Relaxed structures from a DFT study of Cu substituting for Ru at the metastable form of the coincidence interface of RuAl(110) with O-terminated α-quartz SiO2(0001)

They can include metastable forms and reference structures, such as a clean host or a free molecule. Learned potentials proposed many of the starting structures, and made any amorphous part.

A periodic cell (Al66CuO72Ru65Si30), relaxed in r2SCAN with the first 38 atoms held:
234
Lattice="0 8.4365 0 -14.9137 0 0 -0.3775 -0.368 24.6038" pbc="T T T"
Si -12.149 1.539 21.187
Si -7.109 1.477 21.15
Si -4.589 5.694 21.161
Si -9.642 5.775 21.164
Si -2.191 1.655 21.312
Si -14.53 5.957 21.252
O -5.841 2.028 22.003
O -3.254 6.054 22.018
O -13.243 0.809 22.143
O -10.845 1.827 22.109
O -10.687 4.999 22.146
O -5.65 5.104 22.238
O -13.221 6.101 22.187
O -8.434 6.204 22.179
O -8.008 0.705 22.294
O -0.905 1.721 22.322
O -3.345 1.263 22.426
O -0.666 5.483 22.448
Al -5.066 1.272 23.49
Al -14.29 1.354 23.508
Al -2.251 5.518 23.451
Ru -9.938 3.483 23.61
Ru -6.444 3.463 23.625
Al -11.145 5.762 23.739
Ru -9.379 7.643 23.668
Ru -12.75 7.711 23.694
Ru -3.587 7.673 23.72
Al -10.987 1.09 23.755
Al -8.199 1.656 23.828
Ru -0.695 3.489 23.822
Al -8.128 5.328 23.751
Al -14.022 5.457 23.793
Ru -6.732 7.784 23.785
Al -2.129 1.328 23.922
Ru -3.637 3.45 23.909
Al -5.231 5.747 23.873
Ru -0.716 7.587 23.914
Ru -12.616 3.34 23.998
Ru -6.236 1.717 1.112
Ru -12.24 1.821 1.06
Ru -3.235 5.913 1.121
Ru -9.237 5.962 1.145
Ru -9.255 1.731 1.191
Ru -0.239 1.706 1.206
Ru -3.33 1.763 1.195
Al -7.756 3.845 1.171
Ru -12.21 5.932 1.184
Ru -6.294 5.969 1.188
Ru -0.335 6.013 1.152
Al -10.733 8.055 1.165
Al -4.747 8.058 1.209
Al -1.734 3.823 1.299
Al -13.809 3.899 1.33
Al -10.629 3.88 1.318
Al -4.838 3.868 1.258
Al -13.645 8.067 1.266
Al -7.775 8.071 1.266
Al -1.854 8.109 1.289
Al -13.673 1.737 3.323
Al -7.724 1.72 3.305
Al -4.799 1.746 3.318
Al -1.781 1.73 3.307
Al -10.75 1.75 3.312
Ru -9.208 3.833 3.346
Ru -3.272 3.839 3.323
Ru -12.216 3.857 3.344
Ru -6.286 3.853 3.311
Al -4.742 5.946 3.276
Al -13.718 5.965 3.314
Al -10.707 5.951 3.312
Al -7.783 5.976 3.307
Al -1.78 5.962 3.315
Ru -12.197 8.063 3.313
Ru -9.257 8.081 3.32
Ru -6.246 8.057 3.325
Ru -3.294 8.067 3.33
Ru -0.277 8.069 3.326
Ru -0.293 3.843 3.379
Ru -3.276 1.73 5.419
Ru -0.269 1.742 5.423
Al -10.747 3.847 5.449
Al -7.731 3.844 5.448
Al -4.747 3.849 5.388
Ru -9.238 5.948 5.447
Ru -6.254 5.95 5.394
Ru -12.213 5.959 5.434
Ru -3.251 5.962 5.409
Ru -0.286 5.952 5.435
Al -13.704 8.06 5.44
Al -10.727 8.068 5.434
Al -7.748 8.073 5.438
Al -4.765 8.067 5.446
Al -1.762 8.072 5.415
Ru -12.218 1.732 5.451
Ru -6.243 1.743 5.455
Ru -9.237 1.754 5.451
Al -1.788 3.842 5.462
Al -13.677 3.85 5.466
Al -4.742 5.969 7.423
Al -7.721 1.729 7.541
Al -1.777 1.758 7.479
Ru -6.216 3.827 7.542
Ru -3.301 3.84 7.532
Ru -0.254 3.845 7.543
Al -13.714 5.96 7.533
Al -10.74 5.952 7.543
Al -7.711 5.983 7.495
Ru -3.218 8.07 7.525
Ru -0.307 8.061 7.546
Al -13.716 1.732 7.572
Al -4.727 1.728 7.587
Al -10.747 1.751 7.555
Ru -12.212 3.844 7.623
Ru -9.189 3.855 7.581
Al -1.769 5.948 7.577
Ru -12.224 8.065 7.56
Ru -9.275 8.065 7.556
Ru -6.219 8.064 7.562
Al -1.764 3.979 9.477
Al -13.721 8.066 9.544
Al -7.827 8.175 9.478
Al -10.602 3.859 9.631
Ru -7.654 4.086 9.624
Al -4.544 8.239 9.581
Ru -9.279 1.759 9.718
Al -4.775 3.741 9.673
Al -13.755 3.811 9.701
Ru -3.404 5.939 9.655
Ru -6.05 6.028 9.684
Al -1.765 7.982 9.662
Al -10.843 8.095 9.663
Ru -6.276 1.732 9.794
Ru -0.396 1.747 9.759
Ru -3.087 1.812 9.813
Ru -12.218 5.932 9.772
Ru -9.259 6.019 9.763
Ru -0.213 5.959 9.822
Ru -12.26 1.733 9.858
Ru -6.31 7.762 11.292
Al -7.721 2.652 11.628
Cu -9.146 7.935 11.551
Ru -11.883 3.77 11.736
Al -1.877 5.739 11.697
Al -13.968 1.237 11.819
Al -4.69 1.657 11.785
Ru -10.605 1.79 11.781
Al -1.342 2.713 11.814
Ru -10.711 5.74 11.782
Al -7.662 5.722 11.869
Al -13.538 6.362 12.018
O -2.182 4.106 12.691
O -5.087 0.221 12.816
O -7.388 4.254 12.84
O -14.426 8.129 12.767
O -13.479 4.725 12.908
O -10.179 0.244 13.041
O -14.787 2.474 13.047
O -12.03 6.816 13.022
O -8.83 2.361 13.05
O -4.465 2.815 13.06
O -1.782 6.782 13.079
O -6.854 6.846 13.15
Si -3.398 3.722 13.79
Si -0.779 7.778 13.801
Si -13.981 3.605 13.964
Si -8.352 3.59 13.988
Si -11.163 7.811 13.971
Si -5.969 7.939 13.985
O -1.618 0.62 14.363
O -4.112 5.017 14.416
O -9.496 4.606 14.515
O -12.205 0.336 14.744
O -6.949 0.576 14.67
O -12.808 2.868 14.829
O -2.641 2.945 14.99
O -14.923 4.414 14.991
O -10.252 7.033 15.067
O -14.977 7.084 15.08
O -5.037 7.318 15.139
O -7.481 3.099 15.247
Si -2.048 1.585 15.599
Si -12.234 1.621 15.713
Si -9.623 5.706 15.721
Si -4.476 5.914 15.703
Si -7.06 1.66 15.854
Si -14.618 5.741 15.876
O -10.74 1.889 16.29
O -13.062 5.819 16.299
O -8.153 5.948 16.348
O -0.733 1.945 16.454
O -3.123 6.162 16.549
O -3.144 0.945 16.605
O -5.643 1.835 16.589
O -5.612 5.252 16.658
O -8.22 1.173 16.855
O -10.603 5.178 16.894
O -13.19 1.286 16.972
O -0.594 5.612 17.2
Si -7.027 5.477 17.425
Si -4.461 1.232 17.502
Si -9.693 1.43 17.454
Si -12.059 5.488 17.525
Si -14.653 1.466 17.623
Si -2.116 5.678 17.706
O -10.117 0.028 18.136
O -4.918 -0.162 18.163
O -7.461 4.099 18.162
O -2.515 4.206 18.214
O -0.279 0.08 18.253
O -12.577 4.179 18.309
O -6.898 6.635 18.549
O -9.616 2.612 18.552
O -12.015 6.727 18.562
O -4.182 2.28 18.704
O -14.596 2.572 18.801
O -2.131 6.729 18.934
Si -8.521 3.56 19.273
Si -5.941 7.71 19.281
Si -11.057 7.817 19.281
Si -3.423 3.534 19.358
Si -13.57 3.633 19.46
Si -1.135 7.879 19.465
O -6.799 0.475 19.92
O -11.924 0.579 19.91
O -4.433 4.631 19.948
O -9.249 4.831 19.924
O -14.428 4.837 20.105
O -2.065 0.547 20.169
O -7.817 2.751 20.466
O -10.226 7.121 20.473
O -5.115 7.057 20.488
O -12.727 2.945 20.639
O -2.492 3.059 20.601
O -15.026 7.322 20.579

A periodic cell (Al66CuO72Ru65Si30), relaxed in r2SCAN with the first 38 atoms held:
234
Lattice="0 8.4365 0 -14.9137 0 0 -0.3775 -0.368 24.6038" pbc="T T T"
Si -12.149 1.539 21.187
Si -7.109 1.477 21.15
Si -4.589 5.694 21.161
Si -9.642 5.775 21.164
Si -2.191 1.655 21.312
Si -14.53 5.957 21.252
O -5.841 2.028 22.003
O -3.254 6.054 22.018
O -13.243 0.809 22.143
O -10.845 1.827 22.109
O -10.687 4.999 22.146
O -5.65 5.104 22.238
O -13.221 6.101 22.187
O -8.434 6.204 22.179
O -8.008 0.705 22.294
O -0.905 1.721 22.322
O -3.345 1.263 22.426
O -0.666 5.483 22.448
Al -5.066 1.272 23.49
Al -14.29 1.354 23.508
Al -2.251 5.518 23.451
Ru -9.938 3.483 23.61
Ru -6.444 3.463 23.625
Al -11.145 5.762 23.739
Ru -9.379 7.643 23.668
Ru -12.75 7.711 23.694
Ru -3.587 7.673 23.72
Al -10.987 1.09 23.755
Al -8.199 1.656 23.828
Ru -0.695 3.489 23.822
Al -8.128 5.328 23.751
Al -14.022 5.457 23.793
Ru -6.732 7.784 23.785
Al -2.129 1.328 23.922
Ru -3.637 3.45 23.909
Al -5.231 5.747 23.873
Ru -0.716 7.587 23.914
Ru -12.616 3.34 23.998
Ru -6.242 1.719 1.114
Ru -12.249 1.82 1.061
Ru -3.241 5.912 1.117
Ru -9.245 5.961 1.141
Ru -0.344 6.01 1.15
Ru -9.262 1.73 1.191
Ru -0.246 1.706 1.21
Ru -3.336 1.762 1.195
Al -7.765 3.845 1.172
Ru -12.219 5.929 1.183
Ru -6.299 5.968 1.185
Al -10.744 8.054 1.161
Al -4.755 8.058 1.205
Al -1.744 3.82 1.302
Al -13.817 3.896 1.332
Al -10.637 3.877 1.319
Al -4.845 3.868 1.258
Al -13.656 8.065 1.267
Al -7.781 8.07 1.262
Al -1.856 8.108 1.284
Al -13.692 1.734 3.335
Al -10.772 1.746 3.312
Al -7.736 1.718 3.302
Al -4.814 1.745 3.321
Al -1.795 1.731 3.317
Ru -3.291 3.836 3.329
Ru -12.234 3.852 3.346
Ru -6.299 3.857 3.314
Al -10.721 5.946 3.301
Al -4.747 5.949 3.267
Al -13.74 5.96 3.307
Al -7.8 5.973 3.298
Al -1.804 5.959 3.306
Ru -12.217 8.058 3.313
Ru -9.278 8.079 3.308
Ru -6.259 8.056 3.315
Ru -3.299 8.071 3.318
Ru -0.296 8.067 3.331
Ru -9.223 3.826 3.351
Ru -0.31 3.84 3.383
Ru -9.264 1.747 5.448
Ru -3.301 1.739 5.428
Ru -0.291 1.736 5.441
Al -10.774 3.837 5.45
Al -4.776 3.848 5.41
Ru -9.263 5.932 5.437
Ru -0.329 5.95 5.42
Ru -12.234 5.951 5.414
Ru -6.263 5.952 5.37
Ru -3.273 5.955 5.412
Al -13.73 8.057 5.442
Al -10.755 8.062 5.425
Al -7.781 8.066 5.399
Al -4.749 8.067 5.404
Al -1.801 8.072 5.43
Ru -12.243 1.729 5.47
Ru -6.269 1.747 5.459
Al -13.703 3.844 5.472
Al -7.748 3.842 5.457
Al -1.819 3.837 5.465
Al -4.769 5.962 7.427
Al -7.76 1.722 7.546
Al -1.815 1.749 7.484
Ru -0.302 3.839 7.545
Al -10.761 5.936 7.524
Al -13.773 5.957 7.453
Al -7.697 5.962 7.454
Ru -9.296 8.029 7.516
Ru -6.213 8.08 7.458
Ru -3.267 8.067 7.55
Al -13.727 1.734 7.621
Al -10.782 1.733 7.576
Al -4.754 1.742 7.609
Ru -9.224 3.836 7.584
Ru -6.259 3.833 7.589
Ru -3.332 3.849 7.554
Ru -12.231 3.86 7.634
Al -1.807 5.955 7.592
Ru -12.252 8.039 7.565
Ru -0.336 8.063 7.554
Al -7.708 8.048 9.328
Al -1.815 3.979 9.496
Al -13.764 8.117 9.556
Al -4.722 8.161 9.602
Ru -9.272 1.639 9.661
Al -13.845 3.753 9.663
Al -10.577 3.793 9.702
Al -4.83 3.768 9.709
Ru -7.782 3.95 9.657
Ru -12.396 5.898 9.69
Ru -9.166 5.973 9.685
Ru -6.115 5.998 9.656
Ru -3.442 5.95 9.706
Al -1.816 7.947 9.67
Al -10.911 8.051 9.651
Ru -6.304 1.699 9.804
Ru -0.478 1.723 9.779
Ru -3.151 1.772 9.8
Ru -0.203 5.953 9.821
Ru -12.276 1.776 9.933
Ru -10.779 5.862 11.461
Ru -9.127 8.027 11.499
Ru -6.821 8.169 11.535
Ru -12.208 3.736 11.602
Al -7.85 2.427 11.665
Al -1.882 5.745 11.699
Al -4.665 1.645 11.801
Al -1.334 2.712 11.844
Al -13.953 1.267 11.852
Cu -10.677 1.78 11.918
Al -6.672 5.533 11.957
Al -13.511 6.412 12.104
O -2.176 4.109 12.694
O -4.928 0.184 12.793
O -7.257 4.115 12.801
O -14.398 8.11 12.793
O -13.545 4.757 12.92
O -4.466 2.85 13.04
O -10.179 0.194 13.069
O -14.82 2.471 13.088
O -8.966 2.453 13.083
O -11.998 6.752 13.072
O -1.748 6.762 13.095
O -6.568 6.71 13.284
Si -3.388 3.725 13.795
Si -0.758 7.758 13.831
Si -13.973 3.598 13.975
Si -8.305 3.62 13.967
Si -11.159 7.771 14.008
Si -5.766 7.938 13.998
O -1.604 0.594 14.386
O -4.098 5.022 14.428
O -9.371 4.71 14.489
O -6.813 0.554 14.643
O -12.207 0.321 14.748
O -12.782 2.865 14.816
O -2.636 2.924 14.979
O -14.896 4.394 15.034
O -14.954 7.063 15.108
O -10.249 7.057 15.146
O -7.451 3.079 15.225
O -4.839 7.387 15.197
Si -2.028 1.578 15.608
Si -12.21 1.616 15.703
Si -9.564 5.732 15.74
Si -4.394 5.933 15.732
Si -7.016 1.64 15.819
Si -14.568 5.724 15.903
O -10.715 1.877 16.274
O -13.004 5.803 16.287
O -0.706 1.948 16.448
O -8.11 5.986 16.393
O -3.112 0.958 16.636
O -5.622 1.838 16.601
O -3.02 6.107 16.551
O -5.56 5.306 16.674
O -8.194 1.132 16.791
O -10.548 5.143 16.889
O -13.163 1.3 16.971
O -0.509 5.599 17.255
Si -9.649 1.425 17.423
Si -6.978 5.5 17.448
Si -4.44 1.241 17.515
Si -12.001 5.479 17.517
Si -14.626 1.477 17.62
Si -2.039 5.655 17.738
O -4.883 -0.153 18.186
O -10.074 0.047 18.151
O -7.403 4.117 18.183
O -15.165 0.094 18.261
O -12.539 4.189 18.323
O -2.454 4.191 18.252
O -9.552 2.623 18.503
O -11.964 6.734 18.536
O -6.864 6.643 18.584
O -4.172 2.297 18.712
O -14.576 2.589 18.79
O -2.094 6.728 18.943
Si -8.49 3.572 19.266
Si -5.913 7.725 19.3
Si -11.03 7.829 19.276
Si -3.408 3.543 19.37
Si -13.55 3.645 19.457
Si -1.112 7.892 19.468
O -6.786 0.488 19.918
O -11.914 0.58 19.909
O -4.422 4.652 19.933
O -9.242 4.831 19.922
O -14.418 4.844 20.102
O -2.055 0.56 20.159
O -7.818 2.754 20.473
O -10.219 7.126 20.478
O -5.1 7.076 20.517
O -12.725 2.947 20.644
O -2.503 3.069 20.63
O -15.015 7.333 20.592

A periodic cell (Al66CuO72Ru65Si30), relaxed in r2SCAN with the first 38 atoms held:
234
Lattice="0 8.4365 0 -14.9137 0 0 -0.3775 -0.368 24.6038" pbc="T T T"
Si -12.149 1.539 21.187
Si -7.109 1.477 21.15
Si -4.589 5.694 21.161
Si -9.642 5.775 21.164
Si -2.191 1.655 21.312
Si -14.53 5.957 21.252
O -5.841 2.028 22.003
O -3.254 6.054 22.018
O -13.243 0.809 22.143
O -10.845 1.827 22.109
O -10.687 4.999 22.146
O -5.65 5.104 22.238
O -13.221 6.101 22.187
O -8.434 6.204 22.179
O -8.008 0.705 22.294
O -0.905 1.721 22.322
O -3.345 1.263 22.426
O -0.666 5.483 22.448
Al -5.066 1.272 23.49
Al -14.29 1.354 23.508
Al -2.251 5.518 23.451
Ru -9.938 3.483 23.61
Ru -6.444 3.463 23.625
Al -11.145 5.762 23.739
Ru -9.379 7.643 23.668
Ru -12.75 7.711 23.694
Ru -3.587 7.673 23.72
Al -10.987 1.09 23.755
Al -8.199 1.656 23.828
Ru -0.695 3.489 23.822
Al -8.128 5.328 23.751
Al -14.022 5.457 23.793
Ru -6.732 7.784 23.785
Al -2.129 1.328 23.922
Ru -3.637 3.45 23.909
Al -5.231 5.747 23.873
Ru -0.716 7.587 23.914
Ru -12.616 3.34 23.998
Ru -6.242 1.719 1.113
Ru -12.249 1.819 1.061
Ru -3.24 5.911 1.118
Ru -9.245 5.961 1.143
Ru -9.263 1.731 1.19
Ru -0.246 1.707 1.209
Ru -3.335 1.762 1.194
Al -7.764 3.846 1.169
Ru -12.221 5.929 1.183
Ru -6.298 5.968 1.185
Ru -0.344 6.007 1.151
Al -10.745 8.054 1.158
Al -4.753 8.058 1.205
Al -1.745 3.82 1.306
Al -13.815 3.896 1.337
Al -10.641 3.878 1.319
Al -4.843 3.868 1.261
Al -13.66 8.065 1.268
Al -7.78 8.07 1.262
Al -1.854 8.108 1.286
Al -13.693 1.734 3.33
Al -10.773 1.747 3.303
Al -7.735 1.717 3.292
Al -4.81 1.746 3.315
Al -1.799 1.73 3.31
Ru -3.293 3.837 3.339
Ru -6.299 3.857 3.317
Al -10.724 5.948 3.297
Al -4.745 5.948 3.265
Al -13.741 5.961 3.308
Al -7.795 5.977 3.292
Al -1.804 5.958 3.311
Ru -12.216 8.058 3.311
Ru -9.279 8.078 3.305
Ru -6.255 8.057 3.316
Ru -3.299 8.068 3.321
Ru -0.298 8.066 3.335
Ru -9.224 3.829 3.352
Ru -0.311 3.839 3.387
Ru -12.23 3.854 3.356
Ru -9.262 1.741 5.422
Ru -6.265 1.737 5.438
Ru -3.303 1.74 5.429
Ru -0.301 1.734 5.431
Al -4.789 3.844 5.433
Ru -12.233 5.946 5.416
Ru -9.261 5.94 5.418
Ru -3.279 5.95 5.421
Ru -0.326 5.946 5.426
Ru -6.26 5.959 5.363
Al -13.73 8.053 5.443
Al -10.754 8.059 5.422
Al -7.785 8.066 5.397
Al -4.748 8.065 5.413
Al -1.806 8.066 5.434
Ru -12.239 1.727 5.454
Al -13.705 3.84 5.482
Al -10.76 3.836 5.487
Al -7.75 3.84 5.455
Al -1.813 3.838 5.477
Al -7.708 5.96 7.441
Al -7.757 1.742 7.518
Al -1.816 1.745 7.488
Al -10.75 5.93 7.519
Al -13.767 5.955 7.468
Al -4.783 5.958 7.452
Ru -9.298 8.046 7.513
Ru -6.227 8.085 7.451
Al -13.747 1.723 7.566
Al -10.766 1.747 7.55
Al -4.763 1.749 7.61
Ru -12.25 3.848 7.648
Ru -6.271 3.843 7.56
Ru -3.324 3.848 7.557
Ru -0.297 3.834 7.564
Ru -9.221 3.851 7.577
Al -1.807 5.95 7.599
Ru -12.245 8.044 7.559
Ru -3.276 8.064 7.554
Ru -0.343 8.054 7.552
Al -7.734 8.07 9.349
Al -1.817 3.963 9.503
Al -13.765 8.081 9.536
Ru -9.158 5.986 9.649
Ru -6.196 5.999 9.641
Al -4.762 8.142 9.595
Ru -9.28 1.659 9.674
Al -13.807 3.736 9.724
Al -10.56 3.808 9.682
Al -4.856 3.795 9.686
Cu -7.734 3.889 9.654
Ru -12.353 5.882 9.695
Ru -3.426 5.947 9.706
Al -1.819 7.947 9.671
Al -10.869 8.029 9.661
Ru -12.272 1.712 9.818
Ru -6.326 1.715 9.799
Ru -0.452 1.714 9.781
Ru -3.157 1.762 9.791
Ru -0.2 5.932 9.826
Ru -10.689 5.889 11.46
Al -7.837 2.444 11.649
Ru -9.132 8.019 11.571
Ru -6.833 8.173 11.564
Ru -12.021 3.738 11.682
Al -1.865 5.729 11.701
Al -13.899 1.26 11.836
Al -4.688 1.651 11.781
Ru -10.719 1.771 11.793
Al -1.296 2.705 11.844
Al -6.784 5.571 11.921
Al -13.489 6.36 12.084
O -7.34 4.107 12.722
O -2.159 4.09 12.696
O -4.975 0.189 12.785
O -14.374 8.111 12.775
O -4.463 2.84 13.033
O -13.479 4.738 12.963
O -11.989 6.759 13.05
O -10.27 0.277 13.096
O -8.932 2.381 13.096
O -14.778 2.463 13.074
O -1.73 6.76 13.084
O -6.57 6.674 13.301
Si -3.38 3.708 13.789
Si -0.732 7.756 13.811
Si -13.959 3.587 13.991
Si -8.309 3.593 13.954
Si -11.196 7.764 14.023
Si -5.775 7.911 14.002
O -1.581 0.589 14.376
O -4.081 5.006 14.428
O -9.381 4.661 14.499
O -6.826 0.516 14.664
O -12.239 0.27 14.819
O -12.783 2.833 14.835
O -2.632 2.903 14.975
O -14.898 4.377 15.04
O -10.212 7.045 15.091
O -14.938 7.051 15.088
O -7.398 3.072 15.178
O -4.818 7.378 15.183
Si -2.013 1.563 15.603
Si -12.215 1.595 15.735
Si -9.557 5.72 15.724
Si -4.382 5.923 15.725
Si -6.997 1.636 15.81
Si -14.565 5.717 15.894
O -10.709 1.862 16.273
O -13 5.793 16.279
O -0.69 1.937 16.441
O -8.102 5.975 16.372
O -3.092 0.943 16.637
O -5.599 1.832 16.582
O -3.013 6.104 16.551
O -5.553 5.304 16.666
O -8.182 1.168 16.794
O -10.546 5.159 16.88
O -13.151 1.307 17.019
O -0.502 5.607 17.25
Si -9.641 1.432 17.427
Si -6.972 5.5 17.437
Si -4.424 1.236 17.509
Si -12 5.483 17.513
Si -14.628 1.481 17.634
Si -2.032 5.655 17.737
O -4.88 -0.151 18.184
O -10.056 0.05 18.156
O -7.403 4.119 18.174
O -15.169 0.098 18.271
O -12.533 4.194 18.326
O -2.444 4.191 18.252
O -9.557 2.633 18.503
O -11.961 6.745 18.523
O -6.863 6.649 18.567
O -4.164 2.3 18.701
O -14.588 2.603 18.794
O -2.092 6.725 18.945
Si -8.487 3.576 19.263
Si -5.913 7.726 19.294
Si -11.024 7.833 19.273
Si -3.403 3.544 19.367
Si -13.549 3.649 19.456
Si -1.116 7.891 19.474
O -6.787 0.486 19.917
O -11.909 0.583 19.907
O -4.419 4.65 19.933
O -9.236 4.835 19.921
O -14.415 4.851 20.097
O -2.062 0.556 20.162
O -7.814 2.754 20.466
O -10.221 7.124 20.476
O -5.103 7.072 20.512
O -12.727 2.946 20.642
O -2.5 3.068 20.628
O -15.018 7.335 20.598

A periodic cell (Al66CuO72Ru65Si30), relaxed in r2SCAN with the first 38 atoms held:
234
Lattice="0 8.4365 0 -14.9137 0 0 -0.3775 -0.368 24.6038" pbc="T T T"
Si -12.149 1.539 21.187
Si -7.109 1.477 21.15
Si -4.589 5.694 21.161
Si -9.642 5.775 21.164
Si -2.191 1.655 21.312
Si -14.53 5.957 21.252
O -5.841 2.028 22.003
O -3.254 6.054 22.018
O -13.243 0.809 22.143
O -10.845 1.827 22.109
O -10.687 4.999 22.146
O -5.65 5.104 22.238
O -13.221 6.101 22.187
O -8.434 6.204 22.179
O -8.008 0.705 22.294
O -0.905 1.721 22.322
O -3.345 1.263 22.426
O -0.666 5.483 22.448
Al -5.066 1.272 23.49
Al -14.29 1.354 23.508
Al -2.251 5.518 23.451
Ru -9.938 3.483 23.61
Ru -6.444 3.463 23.625
Al -11.145 5.762 23.739
Ru -9.379 7.643 23.668
Ru -12.75 7.711 23.694
Ru -3.587 7.673 23.72
Al -10.987 1.09 23.755
Al -8.199 1.656 23.828
Ru -0.695 3.489 23.822
Al -8.128 5.328 23.751
Al -14.022 5.457 23.793
Ru -6.732 7.784 23.785
Al -2.129 1.328 23.922
Ru -3.637 3.45 23.909
Al -5.231 5.747 23.873
Ru -0.716 7.587 23.914
Ru -12.616 3.34 23.998
Ru -6.237 1.717 1.111
Ru -12.246 1.817 1.06
Ru -3.237 5.91 1.118
Ru -9.242 5.96 1.143
Ru -9.259 1.728 1.188
Ru -0.241 1.704 1.207
Ru -3.333 1.76 1.192
Al -7.76 3.843 1.172
Ru -12.216 5.928 1.184
Ru -6.297 5.966 1.185
Ru -0.339 6.008 1.152
Al -10.74 8.052 1.161
Al -4.751 8.055 1.209
Al -1.739 3.819 1.303
Al -13.814 3.895 1.332
Al -10.634 3.876 1.318
Al -4.842 3.866 1.261
Al -13.653 8.062 1.269
Al -7.777 8.068 1.265
Al -1.85 8.106 1.285
Al -13.685 1.73 3.33
Al -10.767 1.744 3.299
Al -7.729 1.715 3.292
Al -4.803 1.741 3.313
Al -1.785 1.728 3.303
Ru -9.216 3.826 3.348
Ru -3.282 3.835 3.331
Ru -12.229 3.85 3.346
Ru -6.292 3.853 3.314
Al -10.715 5.944 3.304
Al -4.744 5.947 3.274
Al -13.733 5.959 3.313
Al -7.788 5.972 3.303
Al -1.792 5.956 3.311
Ru -12.208 8.054 3.315
Ru -9.272 8.075 3.311
Ru -6.251 8.052 3.321
Ru -3.287 8.066 3.32
Ru -0.288 8.064 3.335
Ru -0.302 3.837 3.384
Ru -9.262 1.746 5.425
Ru -6.255 1.741 5.438
Ru -3.274 1.737 5.411
Ru -0.288 1.732 5.431
Al -10.77 3.837 5.447
Al -4.766 3.843 5.41
Ru -12.224 5.95 5.423
Ru -9.252 5.927 5.439
Ru -6.256 5.942 5.383
Ru -3.261 5.95 5.414
Ru -0.311 5.946 5.432
Al -13.718 8.052 5.449
Al -10.738 8.054 5.436
Al -7.774 8.062 5.402
Al -4.736 8.063 5.409
Al -1.793 8.064 5.441
Ru -12.228 1.72 5.453
Al -13.693 3.84 5.478
Al -7.738 3.838 5.46
Al -1.799 3.837 5.475
Al -4.748 5.957 7.432
Al -7.754 1.714 7.475
Al -4.717 1.732 7.531
Al -1.796 1.74 7.493
Al -13.743 5.946 7.488
Al -10.74 5.937 7.534
Al -7.709 5.954 7.466
Ru -9.268 8.044 7.543
Ru -6.206 8.082 7.47
Al -13.736 1.722 7.564
Al -10.754 1.722 7.559
Ru -12.215 3.84 7.637
Ru -9.231 3.82 7.577
Ru -6.248 3.817 7.609
Ru -3.321 3.836 7.557
Ru -0.281 3.836 7.56
Al -1.795 5.95 7.598
Ru -12.231 8.039 7.572
Ru -0.324 8.049 7.555
Ru -3.266 8.071 7.571
Al -7.694 8.011 9.361
Al -1.799 3.958 9.501
Al -13.748 8.074 9.546
Ru -7.759 3.932 9.646
Ru -6.116 5.981 9.629
Al -4.751 8.148 9.636
Ru -9.2 1.686 9.681
Cu -6.233 1.763 9.66
Al -13.781 3.755 9.707
Al -10.581 3.783 9.709
Al -4.772 3.809 9.717
Ru -12.302 5.887 9.727
Ru -9.157 5.959 9.738
Ru -3.418 5.963 9.698
Al -10.854 8.045 9.685
Al -1.799 7.965 9.677
Ru -12.255 1.712 9.795
Ru -0.419 1.723 9.774
Ru -3.201 1.76 9.81
Ru -0.191 5.939 9.824
Ru -6.847 0.031 11.502
Ru -10.718 5.834 11.561
Ru -9.162 8.033 11.565
Al -7.818 2.429 11.709
Ru -12.05 3.723 11.711
Al -1.876 5.723 11.701
Al -13.882 1.287 11.846
Ru -10.74 1.761 11.804
Al -1.34 2.671 11.832
Al -4.564 1.572 11.851
Al -7.069 5.686 11.896
Al -13.5 6.376 12.093
O -2.186 4.083 12.684
O -4.99 0.125 12.79
O -7.332 4.14 12.758
O -14.382 8.124 12.772
O -13.518 4.742 12.954
O -10.269 0.265 13.103
O -14.807 2.466 13.077
O -9.019 2.464 13.093
O -4.468 2.795 13.074
O -12.01 6.757 13.092
O -1.727 6.76 13.079
O -6.753 6.735 13.296
Si -3.393 3.708 13.796
Si -0.741 7.769 13.806
Si -13.998 3.597 13.993
Si -8.349 3.642 13.959
Si -11.213 7.782 14.046
Si -5.868 7.899 13.988
O -1.606 0.597 14.363
O -4.104 5.004 14.424
O -9.405 4.736 14.49
O -6.85 0.569 14.65
O -12.263 0.309 14.802
O -12.819 2.861 14.851
O -2.626 2.926 14.983
O -14.932 4.4 15.036
O -14.949 7.075 15.09
O -10.245 7.093 15.146
O -7.472 3.097 15.2
O -4.92 7.348 15.173
Si -2.033 1.568 15.599
Si -12.239 1.62 15.738
Si -9.579 5.757 15.746
Si -4.43 5.915 15.718
Si -7.032 1.664 15.812
Si -14.592 5.734 15.895
O -10.733 1.878 16.279
O -13.029 5.803 16.29
O -0.712 1.926 16.446
O -8.126 5.996 16.401
O -3.064 6.122 16.549
O -3.131 0.948 16.613
O -5.634 1.861 16.59
O -5.582 5.275 16.67
O -8.205 1.168 16.8
O -10.57 5.164 16.885
O -13.169 1.31 17.022
O -0.543 5.627 17.24
Si -9.665 1.43 17.43
Si -6.992 5.491 17.448
Si -4.455 1.245 17.498
Si -12.024 5.482 17.518
Si -14.647 1.475 17.638
Si -2.072 5.667 17.727
O -10.082 0.042 18.145
O -4.908 -0.147 18.167
O -7.429 4.106 18.172
O -2.471 4.197 18.239
O -15.183 0.09 18.271
O -12.555 4.185 18.318
O -9.581 2.62 18.52
O -11.981 6.734 18.541
O -6.864 6.628 18.589
O -4.172 2.293 18.7
O -14.607 2.595 18.802
O -2.12 6.728 18.944
Si -8.505 3.565 19.268
Si -5.917 7.721 19.294
Si -11.036 7.826 19.275
Si -3.413 3.54 19.363
Si -13.562 3.641 19.457
Si -1.131 7.883 19.473
O -6.79 0.481 19.922
O -11.914 0.579 19.91
O -4.426 4.643 19.939
O -9.246 4.83 19.924
O -14.42 4.847 20.101
O -2.068 0.552 20.167
O -7.821 2.75 20.47
O -10.221 7.123 20.474
O -5.092 7.075 20.506
O -12.731 2.943 20.639
O -2.499 3.065 20.619
O -15.028 7.329 20.594
